Relaxed structures: I4/m Nb5Te4(110) on Fm-3m HfN(100)

4 cells of Nb5Te4(110) on 10 of HfN(100), with [001] along [01-3]; the film is strained by −2.4% and −3.1% in the plane and +2.5% along its normal. The learned potential PET-MAD placed the film on the substrate, for up to three pairs of terminations. DFT then relaxed up to 6 Å on each side of the interface, with the rest of the substrate held and the rest of the film rigid, and the same atoms of each slab alone.

The interface (60 Hf, 60 N, 40 Nb and 32 Te atoms), relaxed in r2SCAN+rVV10:
192
Lattice="3.192 6.3839 0 -12.7679 6.3839 0 0 0 40.32" pbc="T T F"
N -6.377 3.192 6.679
N -3.185 3.192 6.679
N 0.007 3.192 6.679
N -12.761 6.384 6.679
N -9.569 6.384 6.679
N -6.377 6.384 6.679
N -3.185 6.384 6.679
N 0.007 6.384 6.679
N -9.569 9.576 6.679
N -6.377 9.576 6.679
Hf -1.591 1.596 6.88
Hf -7.975 4.788 6.88
Hf -4.783 4.788 6.88
Hf -1.591 4.788 6.88
Hf 1.601 4.788 6.88
Hf -11.167 7.98 6.88
Hf -7.975 7.98 6.88
Hf -4.783 7.98 6.88
Hf -1.591 7.98 6.88
Hf -7.975 11.172 6.88
N -1.592 1.595 9.018
Hf -6.382 3.191 9.039
Hf -3.19 3.191 9.039
Hf 0.002 3.191 9.039
N -7.976 4.787 9.018
N -4.784 4.787 9.018
N -1.592 4.787 9.018
N 1.6 4.787 9.018
Hf -12.766 6.383 9.039
Hf -9.574 6.383 9.039
Hf -6.382 6.383 9.039
Hf -3.19 6.383 9.039
Hf 0.002 6.383 9.039
N -11.168 7.979 9.018
N -7.976 7.979 9.018
N -4.784 7.979 9.018
N -1.592 7.979 9.018
Hf -9.574 9.575 9.039
Hf -6.382 9.575 9.039
N -7.976 11.171 9.018
N 0 0 11.291
Hf -1.596 1.596 11.291
N -6.384 3.192 11.291
N -3.192 3.192 11.291
N 0 3.192 11.291
Hf -7.98 4.788 11.291
Hf -4.788 4.788 11.291
Hf -1.596 4.788 11.291
Hf 1.596 4.788 11.291
N -9.576 6.384 11.291
N -6.384 6.384 11.291
N -3.192 6.384 11.291
N 0 6.384 11.291
Hf -11.172 7.98 11.291
Hf -7.98 7.98 11.291
Hf -4.788 7.98 11.291
Hf -1.596 7.98 11.291
N -9.576 9.576 11.291
N -6.384 9.576 11.291
Hf -7.98 11.172 11.291
N -7.974 4.786 13.491
N -4.791 4.787 13.496
N -1.605 4.78 13.504
N 1.601 4.787 13.498
N -11.181 7.977 13.499
N -7.985 7.976 13.491
N -4.788 7.972 13.481
N -1.588 7.981 13.499
N -7.986 11.175 13.492
N -1.594 1.596 13.55
Hf -3.19 3.183 13.589
Hf -0.002 3.196 13.585
Hf -9.575 6.379 13.596
Hf -6.389 6.386 13.575
Hf -3.183 6.383 13.581
Hf 0.001 6.379 13.591
Hf 3.186 6.383 13.586
Hf -9.581 9.573 13.594
Hf -6.386 9.577 13.573
Hf -3.194 9.571 13.584
Hf -7.987 4.772 15.777
Hf -4.787 4.78 15.775
Hf -1.577 4.786 15.793
Hf 1.566 4.793 15.788
Hf -11.18 7.976 15.787
Hf -7.957 7.975 15.776
Hf -4.808 7.983 15.754
Hf -1.604 7.975 15.783
Hf -7.968 11.154 15.773
Hf -1.602 1.603 15.87
N -3.194 3.188 15.925
N -0.008 3.182 15.923
N -9.573 6.38 15.904
N -6.388 6.373 15.888
N -3.194 6.375 15.856
N -0.004 6.389 15.921
N 3.19 6.381 15.876
N -9.576 9.572 15.896
N -6.385 9.569 15.908
N -3.195 9.575 15.894
N -4.809 7.966 17.889
N -7.987 4.797 17.987
N -4.774 4.785 17.99
N -1.634 4.793 18.029
N 1.612 4.784 17.958
Hf -3.2 6.385 18.033
N -11.149 7.936 17.987
N -8.003 7.989 18.027
N -1.623 7.977 18.029
Hf -9.584 9.573 18.03
N -7.952 11.15 17.996
N -1.601 1.596 18.12
Hf -9.542 6.356 18.07
Hf 3.19 6.38 18.079
Hf -3.244 9.561 18.109
Hf -3.219 3.19 18.157
Hf -0.011 3.233 18.215
Hf -6.367 6.368 18.155
Hf -0.025 6.38 18.176
Hf -6.38 9.538 18.191
Nb -1.677 1.612 20.511
Te -4.158 7.217 20.676
Te 1.03 2.612 20.847
Te -9.785 12.05 20.8
Te -6.114 4.228 20.85
Nb -6.835 6.929 21.22
Nb 0.274 5.295 21.27
Nb -5.515 9.552 21.265
Te -9.523 5.932 21.449
Te -2.372 4.303 21.472
Te -0.948 7.676 21.634
Te -8.188 9.224 21.657
Nb -4.575 5.576 22.9
Nb -11.78 7.026 22.901
Nb -3.157 8.569 22.958
Nb -10.316 10.356 22.971
Nb -0.307 3.293 23.387
Nb -7.486 4.909 23.385
Nb 1.308 6.537 23.444
Nb -5.896 8.071 23.526
Nb -3.046 2.748 23.809
Nb -1.472 5.866 23.828
Nb -8.719 7.43 23.839
Nb -7.06 10.74 23.835
Te -5.299 3.812 24.986
Te -10.883 8.6 25.07
Te -9.263 11.796 25.102
Te -3.658 6.966 25.154
Nb -0.714 1.517 25.746
Nb 0.882 4.709 25.746
Nb -6.3 6.305 25.746
Nb -4.703 9.497 25.746
Te -1.84 4.08 25.993
Te -9.022 5.676 25.993
Te -0.244 7.272 25.993
Te -7.426 8.868 25.993
Te 0.425 0.982 28.228
Te 2.021 4.174 28.228
Te -5.161 5.77 28.228
Te -3.565 8.962 28.228
Nb -0.7 3.551 28.471
Nb -7.882 5.147 28.471
Nb 0.896 6.743 28.471
Nb -6.286 8.339 28.471
Te -3.281 2.839 29.209
Te -1.685 6.031 29.209
Te -8.868 7.627 29.209
Te -7.272 10.819 29.209
Nb -5.509 3.954 30.366
Nb -3.913 7.146 30.366
Nb -11.095 8.742 30.366
Nb -9.499 11.934 30.366
Nb -1.085 1.748 30.694
Nb 0.511 4.94 30.694
Nb -6.671 6.536 30.694
Nb -5.075 9.728 30.694
Nb -2.281 4.336 31.477
Nb -9.463 5.932 31.477
Nb -0.685 7.528 31.477
Nb -7.867 9.124 31.477
Te -4.618 5.5 32.604
Te -11.8 7.096 32.604
Te -3.022 8.692 32.604
Te -10.204 10.288 32.604
Nb -0.168 3.279 32.831
Nb -7.35 4.875 32.831
Nb 1.428 6.471 32.831
Nb -5.754 8.067 32.831
Te -2.74 2.569 33.78
Te -1.144 5.761 33.78
Te -8.326 7.357 33.78
Te -6.73 10.549 33.78

The strained slab of I4/m Nb5Te4(110) alone (40 Nb and 32 Te atoms), relaxed in r2SCAN+rVV10:
72
Lattice="3.192 6.3839 0 -12.7679 6.3839 0 0 0 26.88" pbc="T T F"
Te 1.219 2.488 6.687
Te -5.955 4.083 6.676
Te 2.822 5.678 6.654
Te -4.367 7.276 6.659
Nb -6.884 6.54 7.65
Nb -5.285 9.732 7.65
Nb -1.305 1.741 7.651
Nb 0.305 4.956 7.652
Te -2.482 4.341 7.981
Te -9.668 5.938 7.986
Te -0.895 7.536 7.993
Te -8.071 9.13 7.988
Nb -4.886 5.566 9.01
Nb -12.092 7.114 9.012
Nb -3.314 8.72 9.011
Nb -10.468 10.363 9.011
Nb -0.419 3.309 9.836
Nb -7.605 4.905 9.841
Nb 1.171 6.5 9.845
Nb -6.008 8.099 9.842
Nb -3.118 2.673 10.211
Nb -1.536 5.852 10.21
Nb -8.71 7.45 10.211
Nb -7.118 10.652 10.209
Te -5.394 3.8 11.279
Te -3.797 6.991 11.298
Te -10.98 8.588 11.277
Te -9.383 11.779 11.302
Nb -0.752 1.477 12.121
Nb 0.844 4.669 12.121
Nb -6.338 6.265 12.121
Nb -4.742 9.457 12.121
Te -1.879 4.04 12.368
Te -9.061 5.636 12.368
Te -0.283 7.232 12.368
Te -7.465 8.828 12.368
Te 0.386 0.942 14.602
Te 1.982 4.134 14.602
Te -5.2 5.73 14.602
Te -3.604 8.922 14.602
Nb -0.739 3.51 14.845
Nb -7.921 5.106 14.845
Nb 0.857 6.702 14.845
Nb -6.325 8.298 14.845
Te -3.32 2.799 15.583
Te -1.724 5.991 15.583
Te -8.906 7.587 15.583
Te -7.31 10.778 15.583
Nb -5.548 3.914 16.74
Nb -3.952 7.106 16.74
Nb -11.134 8.702 16.74
Nb -9.538 11.894 16.74
Nb -1.124 1.708 17.068
Nb 0.472 4.9 17.068
Nb -6.71 6.496 17.068
Nb -5.114 9.688 17.068
Nb -2.32 4.295 17.852
Nb -9.502 5.891 17.852
Nb -0.724 7.487 17.852
Nb -7.906 9.083 17.852
Te -4.657 5.459 18.978
Te -11.839 7.055 18.978
Te -3.061 8.651 18.978
Te -10.243 10.247 18.978
Nb -0.207 3.238 19.205
Nb -7.389 4.834 19.205
Nb 1.389 6.43 19.205
Nb -5.793 8.026 19.205
Te -2.779 2.528 20.154
Te -1.183 5.72 20.154
Te -8.365 7.316 20.154
Te -6.769 10.508 20.154
